Relaxed point defects in Zn3P2O8 (P21/c)

Each is one defect in a periodic cell, named by the atoms that it adds and removes. Nearby atoms may have rearranged, and its site needn't be the most stable one. Unless it was free, the lattice is the bulk crystal's, which may come from another functional.

P in place of one O atom (O63P17Zn24, charge +5), loosely relaxed in r2SCAN:
104
Lattice="-4.8675 0 -8.0273 8.2706 -9.1374 0.0032 -8.2706 -9.1374 -0.0032" pbc="T T T"
Zn -9.48 -11.603 -7.831
Zn -1.647 -11.716 -7.717
O -3.001 -10.082 -7.593
O -5.498 -10.796 -7.539
Zn -2.629 -8.102 -7.509
O -10.095 -6.399 -7.392
O -5.457 -1.818 -7.395
O -11.5 -9.68 -7.298
O -1.839 -6.198 -7.301
O -3.853 -14.048 -7.24
O -3.807 -4.69 -7.215
Zn -5.521 -3.809 -7.171
Zn -5.301 -12.693 -6.97
O -0.361 -10.362 -7.019
O -8.894 -9.896 -6.857
P -4.283 -10.237 -6.752
P -2.534 -14.446 -6.605
O -7.299 -6.687 -6.604
P -4.318 -1.255 -6.625
P -2.485 -5.047 -6.498
O 1.105 -6.576 -6.386
O -1.589 -3.789 -6.432
O -1.692 -13.22 -6.3
O -4.532 -8.822 -6.229
O -6.862 -4.204 -5.956
O -6.7 -13.217 -5.826
O -4.076 -11.329 -5.691
O -1.423 -8.483 -5.718
P -0.608 -9.787 -5.614
P -7.042 -5.643 -5.52
P -9.13 -9.607 -5.407
Zn -5.993 -8.168 -5.276
P 1.244 -5.458 -5.316
O -2.903 -15.179 -5.165
O -4.292 -1.449 -5.173
P -3.418 -16.72 -5.064
O -10.18 -8.318 -5.138
O -2.767 -5.549 -5.075
O 0.773 -9.488 -4.96
Zn 1.855 -7.95 -4.923
O -5.848 -6.258 -4.752
O -1.277 -10.861 -4.75
O -7.898 -8.923 -4.714
O -0.01 -14.681 -4.572
O -1.39 -1.616 -4.592
O -0.052 -5.355 -4.516
Zn -0.578 -12.742 -4.436
O 2.411 -6.114 -4.446
Zn -1.631 -7.035 -4.338
Zn -0.555 -3.478 -4.347
Zn -8.876 -7.216 -3.996
Zn -3.239 -11.343 -3.944
Zn -4.244 -5.642 -3.658
Zn -3.378 -2.276 -3.586
O -3.529 -7.52 -3.504
O -4.79 -3.719 -3.524
O 1.033 -12.174 -3.365
O -5.548 -8.982 -3.382
O 4.658 -7.514 -3.428
O -4.778 -12.533 -3.307
O -7.247 -11.834 -3.263
O 2.624 -8.932 -3.229
Zn 1.151 -10.277 -3.074
Zn -4.617 -14.554 -3.018
O -2.055 -12.805 -3.015
O -2.029 -3.565 -2.986
Zn -7.154 -9.937 -2.896
O -0.523 -7.204 -2.78
P -4.185 -8.646 -2.715
P 2.232 -12.807 -2.594
O -3.281 -9.877 -2.629
P -6.048 -12.389 -2.451
P 3.904 -8.63 -2.466
O 4.821 -9.84 -2.358
O -0.981 -16.113 -2.19
O 1.938 -14.251 -2.192
O 1.99 -4.717 -2.018
O -0.188 -9.587 -1.933
O -8.592 -9.421 -1.783
O -3.23 -5.369 -1.7
P -0.435 -8.111 -1.572
P -2.313 -4.143 -1.587
O -3.308 -14.381 -1.489
P -2.326 -13.173 -1.547
O 2.481 -11.845 -1.448
O -5.879 -11.419 -1.279
O -4.48 -8.143 -1.276
P -0.713 -17.227 -1.16
O 3.688 -7.904 -1.166
Zn 0.446 -14.696 -1.112
Zn 0.661 -5.612 -1.041
Zn -1.953 -10.219 -0.935
O -0.983 -4.561 -0.925
O -1.037 -13.515 -0.797
O -2.933 -11.95 -0.812
O -1.748 -8.194 -0.764
O 0.718 -7.504 -0.72
O -2.935 -3.037 -0.724
Zn 5.802 -10.27 -0.497
Zn -3.179 -6.824 -0.367
O 0.441 -16.597 -0.328
O 6.314 -8.354 -0.303
Zn -6.002 -8.031 -0.187
Zn 4.921 -6.663 -0.027

P in place of one O atom (O63P17Zn24, charge -1), loosely relaxed in r2SCAN:
104
Lattice="-4.8675 0 -8.0273 8.2706 -9.1374 0.0032 -8.2706 -9.1374 -0.0032" pbc="T T T"
Zn -9.757 -11.61 -7.846
Zn -2.699 -7.873 -7.81
Zn -10.887 -8.189 -7.582
Zn -1.631 -11.65 -7.493
O -5.418 -10.888 -7.452
O -11.325 -10.138 -7.442
O -10.141 -6.314 -7.422
O -1.968 -6.183 -7.265
O -5.535 -1.663 -7.335
O -3.927 -4.667 -7.235
O -3.74 -13.874 -7.145
O -8.551 -10.223 -7.003
P -4.117 -10.124 -7.046
O -0.39 -10.192 -6.897
Zn -5.519 -3.574 -6.936
O -7.314 -6.511 -6.621
P -4.315 -1.084 -6.555
P -2.437 -14.365 -6.491
Zn -5.315 -12.71 -6.541
O 0.78 -6.786 -6.521
P -2.646 -5.056 -6.481
O -1.714 -3.83 -6.407
O -1.429 -13.222 -6.312
O -3.224 -11.101 -6.308
O -4.475 -8.88 -6.225
O 3.701 -8.784 -6.106
O -7.067 -13.439 -6.036
O -9.749 -8.461 -5.669
O -6.772 -4.191 -5.666
P -8.852 -9.711 -5.583
O -1.574 -8.515 -5.462
P 0.992 -5.698 -5.473
P -0.608 -9.693 -5.447
P -7.084 -5.672 -5.393
O -4.127 -2.079 -5.422
O -2.764 -14.993 -5.136
Zn -5.87 -8.271 -5.125
Zn 2.251 -8.156 -5.065
O -2.978 -5.542 -5.058
O -7.525 -9.33 -4.886
O 0.742 -9.337 -4.809
O -9.527 -10.796 -4.743
O -5.879 -6.36 -4.684
O 2.206 -6.258 -4.668
O -1.143 -10.869 -4.598
O -0.256 -5.553 -4.577
O -0.047 -14.756 -4.478
Zn -0.649 -3.577 -4.501
Zn -0.393 -12.769 -4.339
Zn -1.764 -6.988 -4.269
Zn -1.567 -16.239 -4.226
P -4.681 -12.521 -4.228
Zn -4.262 -14.723 -3.708
Zn -2.91 -11.198 -3.717
Zn -3.28 -2.118 -3.707
Zn -4.388 -5.582 -3.517
O -5.524 -9.072 -3.253
O -3.673 -7.455 -3.298
O 4.639 -7.457 -3.343
O -4.762 -3.614 -3.339
O -7.461 -12.057 -3.241
O 1.105 -11.948 -3.184
O 2.667 -8.933 -3.134
Zn -7.144 -10.126 -3.01
O -2.061 -3.51 -2.939
O -1.728 -12.699 -2.8
Zn 1.111 -10.049 -2.789
P -6.103 -12.593 -2.672
O -0.81 -16.278 -2.488
P -4.257 -8.625 -2.494
P 4.005 -8.549 -2.481
O -1.052 -6.871 -2.483
P 2.255 -12.695 -2.442
O -3.244 -9.772 -2.393
O 4.911 -9.79 -2.391
O 1.879 -14.164 -2.219
O 1.991 -4.9 -2.188
O -0.439 -9.304 -2.023
O -8.475 -9.536 -1.825
O -3.171 -14.392 -1.593
O -3.312 -5.217 -1.57
O -5.77 -11.624 -1.539
P -2.386 -3.988 -1.508
P -0.543 -17.265 -1.373
P -2.205 -13.199 -1.427
P -0.733 -7.925 -1.442
O 2.481 -11.915 -1.183
O -4.631 -8.151 -1.083
O 3.754 -7.989 -1.068
Zn 0.495 -5.391 -1.145
Zn 0.598 -14.673 -0.904
O -1.081 -4.355 -0.774
O -2.938 -12.041 -0.724
O 5.264 -11.993 -0.686
O 0.449 -7.266 -0.673
O 0.623 -16.615 -0.573
O -1.003 -13.631 -0.577
O 6.466 -8.275 -0.492
O -1.922 -8.187 -0.495
Zn -2.191 -10.194 -0.445
Zn 5.92 -10.163 -0.342
Zn -3.409 -6.704 -0.255
Zn 5.051 -6.697 -0.293
O 1.558 -9.635 -0.224

P in place of one O atom (O63P17Zn24, charge +2, atomic moments summing to 0.7 μB), loosely relaxed in r2SCAN:
104
Lattice="-4.8675 0 -8.0273 8.2706 -9.1374 0.0032 -8.2706 -9.1374 -0.0032" pbc="T T T"
Zn -1.495 -11.603 -7.814
Zn -9.809 -11.596 -7.722
Zn -2.597 -8.141 -7.629
O -11.295 -10.152 -7.534
Zn -10.934 -8.127 -7.531
O -1.893 -15.366 -7.428
Zn -5.481 -12.772 -7.352
O -3.03 -10.089 -7.411
O -5.496 -1.701 -7.391
O -5.484 -10.841 -7.305
O -1.862 -6.256 -7.261
O -3.883 -13.909 -7.241
O -0.273 -10.132 -7.065
O -3.889 -4.822 -7.107
O -7.116 -14.697 -6.934
O -8.523 -10.27 -6.926
Zn -5.428 -3.597 -6.909
P -2.549 -14.29 -6.561
P -4.3 -10.175 -6.554
O -7.308 -6.683 -6.562
P -4.272 -1.112 -6.63
O -1.666 -13.031 -6.421
P -2.54 -5.148 -6.429
O -1.662 -3.884 -6.371
O 3.765 -8.801 -6.191
O -4.626 -8.747 -6.152
O -6.877 -4.229 -5.88
O -9.783 -8.457 -5.698
P -0.512 -9.646 -5.635
O -1.48 -8.447 -5.639
P -8.896 -9.706 -5.539
P 1.333 -5.414 -5.451
O -4.078 -2.097 -5.489
O -6.117 -13.099 -5.378
P -7.108 -5.675 -5.444
O -4.038 -11.085 -5.33
O -2.796 -14.91 -5.171
Zn 2.419 -8.279 -4.994
Zn -6.016 -8.175 -5.012
O -2.798 -5.639 -4.985
O 0.788 -9.295 -4.907
O -1.118 -10.807 -4.818
O -7.615 -9.302 -4.773
O 2.336 -6.377 -4.828
O -9.601 -10.78 -4.705
O -5.903 -6.254 -4.652
O -0.1 -14.714 -4.556
Zn -0.5 -12.745 -4.59
O 0.089 -5.243 -4.631
Zn -1.502 -16.195 -4.303
Zn -0.769 -3.525 -4.349
Zn -1.873 -7.188 -4.181
P -5.014 -12.84 -4.143
Zn -2.794 -10.883 -3.836
Zn -3.319 -2.124 -3.71
Zn -4.095 -14.888 -3.629
Zn -4.36 -5.58 -3.488
O -4.751 -3.597 -3.452
O 1.042 -12.083 -3.408
O 4.679 -7.59 -3.326
O -3.72 -7.509 -3.278
O -2.086 -12.591 -3.116
O -5.659 -9.026 -3.119
O 2.695 -9.041 -3.141
Zn 1.111 -10.18 -2.972
O 0.689 -2.796 -2.995
Zn -7.333 -9.991 -2.869
O -2.085 -3.519 -2.89
P 2.239 -12.662 -2.597
O -0.753 -7.16 -2.646
O -0.865 -16.195 -2.481
P -6.315 -12.639 -2.474
O -3.364 -9.818 -2.363
P -4.343 -8.63 -2.422
P 4 -8.629 -2.424
O 4.894 -9.873 -2.28
O 2.026 -14.12 -2.194
O 1.763 -4.946 -2.073
O -0.333 -9.59 -1.912
O -3.233 -14.333 -1.742
P -2.28 -13.117 -1.681
O -8.777 -9.473 -1.746
O -3.251 -5.318 -1.604
O -5.601 -11.767 -1.487
P -0.584 -8.141 -1.491
P -2.361 -4.068 -1.474
O 2.377 -11.681 -1.443
P -0.694 -17.147 -1.308
Zn 0.627 -14.767 -1.137
O -0.897 -13.516 -1.118
O 3.683 -8.015 -1.054
O -4.613 -8.149 -0.996
Zn 0.461 -5.648 -0.885
O -1.049 -4.439 -0.757
O -2.816 -12.048 -0.721
O 0.62 -7.562 -0.685
O -3.018 -2.958 -0.65
O 0.591 -16.625 -0.602
O -1.849 -8.213 -0.615
Zn 6.058 -10.186 -0.488
Zn -2.256 -10.143 -0.402
O 6.356 -8.04 -0.367
Zn -3.373 -6.734 -0.22
Zn 4.897 -6.552 -0.235

P in place of one O atom (O63P17Zn24, charge +4, atomic moments summing to 0.7 μB), loosely relaxed in r2SCAN:
104
Lattice="-4.8675 0 -8.0273 8.2706 -9.1374 0.0032 -8.2706 -9.1374 -0.0032" pbc="T T T"
Zn -1.449 -11.693 -7.882
Zn -5.608 -12.856 -7.573
Zn -9.892 -11.569 -7.608
O -11.35 -10.192 -7.634
Zn -2.552 -8.25 -7.613
Zn -11.019 -8.114 -7.476
O -5.524 -1.795 -7.365
O -1.979 -15.378 -7.264
O -1.809 -6.293 -7.297
O -3.816 -4.853 -7.287
O -3.952 -13.833 -7.236
O -5.533 -10.911 -7.232
O -3.061 -10.259 -7.189
O -0.296 -10.162 -7.119
Zn -5.443 -3.727 -7.029
O -7.025 -14.604 -6.949
O -8.587 -10.262 -6.826
P -4.284 -1.181 -6.66
P -2.666 -14.238 -6.515
P -4.387 -10.25 -6.474
O -7.365 -6.738 -6.525
P -2.532 -5.193 -6.491
O -1.716 -13.011 -6.428
O -1.654 -3.929 -6.364
O 3.757 -8.856 -6.247
O -4.669 -8.877 -5.957
O -6.898 -4.275 -5.926
P -0.491 -9.632 -5.699
O -1.486 -8.45 -5.691
O -9.873 -8.469 -5.605
P 1.426 -5.337 -5.462
O -3.985 -2.136 -5.528
O -6.042 -12.987 -5.418
P -8.949 -9.68 -5.437
P -7.16 -5.704 -5.432
O -2.948 -14.746 -5.062
O -4.275 -11.237 -5.102
Zn 2.451 -8.228 -5.062
O -2.863 -5.702 -5.069
O 0.808 -9.249 -4.991
O -1.097 -10.787 -4.852
Zn -6.05 -8.166 -4.872
Zn -0.458 -12.71 -4.764
O 2.451 -6.288 -4.841
O -7.662 -9.268 -4.691
O -5.964 -6.252 -4.603
O 0.2 -5.175 -4.625
O -1.326 -1.654 -4.601
O -0.159 -14.69 -4.549
P -4.841 -12.529 -4.45
Zn -0.801 -3.545 -4.412
Zn -1.627 -16.133 -4.28
Zn -1.943 -7.214 -4.203
Zn -3.321 -2.143 -3.719
Zn -4.255 -14.924 -3.495
Zn -4.376 -5.575 -3.476
O -4.758 -3.588 -3.467
O 1.02 -12.083 -3.423
O 4.712 -7.587 -3.287
O -3.754 -7.534 -3.258
Zn -1.993 -10.509 -3.191
O 2.729 -9.014 -3.217
O -2.343 -12.44 -3.125
O -7.38 -11.902 -3.007
Zn 1.206 -10.167 -3.049
O -5.691 -9.042 -3.012
O -2.077 -3.593 -2.946
Zn -7.409 -9.94 -2.794
O -0.798 -7.142 -2.653
P 2.238 -12.629 -2.608
O -0.862 -16.217 -2.475
P -6.103 -12.552 -2.501
P 4.014 -8.655 -2.429
O 2.074 -4.928 -2.358
O 4.889 -9.907 -2.281
P -4.378 -8.604 -2.335
O -3.415 -9.795 -2.193
O 2.063 -14.07 -2.13
O -0.406 -9.606 -2.13
O -3.329 -14.289 -1.764
P -2.363 -13.078 -1.73
O -8.841 -9.472 -1.655
O -3.232 -5.367 -1.612
O -5.341 -11.821 -1.476
O 2.388 -11.594 -1.489
P -0.59 -8.162 -1.535
P -2.302 -4.142 -1.525
Zn 0.52 -14.839 -1.449
O -0.929 -13.535 -1.367
P -0.745 -17.129 -1.249
O 3.649 -8.061 -1.064
Zn 0.641 -5.686 -1.128
O -4.657 -8.063 -0.931
O -0.947 -4.531 -0.886
O 0.701 -7.664 -0.809
O -2.933 -3.039 -0.663
O 0.54 -16.586 -0.571
O -2.714 -12.087 -0.6
O -1.771 -8.273 -0.574
Zn 6.074 -10.254 -0.501
O 6.293 -7.984 -0.334
Zn -2.371 -10.101 -0.208
Zn 4.878 -6.528 -0.225
Zn -3.467 -6.669 -0.147

P in place of one Zn atom (O64P17Zn23, charge +3), loosely relaxed in r2SCAN:
104
Lattice="-4.8675 0 -8.0273 8.2706 -9.1374 0.0032 -8.2706 -9.1374 -0.0032" pbc="T T T"
Zn -9.656 -11.724 -7.876
Zn -1.158 -11.835 -7.771
O -3.186 -10.009 -7.67
Zn -10.889 -7.968 -7.701
Zn -2.752 -8.042 -7.538
O -5.553 -10.836 -7.356
O -11.63 -9.694 -7.353
O -1.911 -6.251 -7.354
O -1.855 -15.335 -7.294
O -3.742 -13.753 -7.267
O -3.802 -4.675 -7.266
O -5.655 -1.635 -7.329
Zn -5.42 -3.607 -7.063
O -8.716 -10.166 -7.046
O -0.29 -10.184 -7.029
Zn -5.39 -12.758 -6.879
O 0.929 -6.55 -6.735
P -4.338 -10.172 -6.621
O -7.306 -6.542 -6.613
P -2.503 -14.203 -6.484
P -2.525 -5.103 -6.521
P -4.513 -1.01 -6.529
O -1.556 -3.908 -6.431
O -1.531 -13.02 -6.32
O -4.6 -8.743 -6.168
O -6.78 -4.121 -5.862
O 3.106 -8.781 -5.825
O -1.48 -8.436 -5.655
P -8.94 -9.67 -5.593
P -0.635 -9.697 -5.633
O -9.841 -8.429 -5.615
O -6.111 -13.846 -5.488
O -3.96 -11.152 -5.534
P 1.158 -5.827 -5.462
P -7.083 -5.568 -5.471
O -4.193 -1.956 -5.42
O -2.875 -14.735 -5.079
Zn -6.038 -8.123 -5.082
O -2.863 -5.613 -5.108
O 0.8 -9.247 -4.971
O -7.583 -9.325 -4.939
O -9.548 -10.814 -4.76
O -1.142 -10.767 -4.71
P 2.09 -8.509 -4.705
O -5.9 -6.217 -4.694
O -0.083 -5.476 -4.672
O -0.066 -14.595 -4.574
O 1.911 -7.006 -4.532
Zn -0.529 -3.553 -4.453
Zn -1.487 -16.06 -4.379
Zn -0.42 -12.637 -4.34
Zn -1.773 -7.04 -4.249
Zn -3.179 -11.205 -3.759
Zn -3.162 -2.16 -3.815
Zn -4.326 -5.607 -3.59
Zn -4.099 -14.544 -3.489
O -7.138 -11.989 -3.476
O -4.698 -3.632 -3.462
O -4.646 -12.626 -3.367
O 4.517 -7.407 -3.387
O 2.604 -9.049 -3.345
O -3.639 -7.487 -3.346
O 1.095 -12.007 -3.153
O -5.625 -8.965 -3.212
Zn -7.23 -10.084 -3.033
O -1.948 -3.546 -3.028
O -1.931 -12.609 -2.933
O -0.794 -16.168 -2.597
P 2.331 -12.727 -2.569
P -5.994 -12.617 -2.618
O -0.786 -7.038 -2.628
O 4.832 -9.802 -2.52
P -4.311 -8.586 -2.504
P 3.993 -8.539 -2.545
O -3.393 -9.817 -2.38
O 2.021 -4.974 -2.355
O 2.057 -14.167 -2.154
O -0.257 -9.438 -2.015
O -8.596 -9.463 -1.871
O -3.172 -14.361 -1.631
Zn 1.129 -10.563 -1.561
O -3.179 -5.251 -1.64
P -2.225 -4.055 -1.603
P -0.647 -17.154 -1.458
P -2.246 -13.125 -1.517
P -0.585 -8.034 -1.501
O -5.947 -11.745 -1.363
O 2.609 -11.807 -1.334
O 3.523 -8.112 -1.17
O -4.605 -8.028 -1.095
Zn 0.689 -5.524 -1.114
Zn 0.598 -14.655 -1.04
O -0.909 -4.398 -0.892
O -0.959 -13.492 -0.761
O -2.847 -2.883 -0.804
O -2.93 -12.022 -0.692
O 6.288 -8.175 -0.685
O 0.592 -7.42 -0.684
O 0.461 -16.538 -0.551
Zn 6.064 -10.135 -0.62
O -1.848 -8.185 -0.629
Zn -2.342 -10.089 -0.421
Zn -3.319 -6.683 -0.277
Zn 4.81 -6.701 -0.335
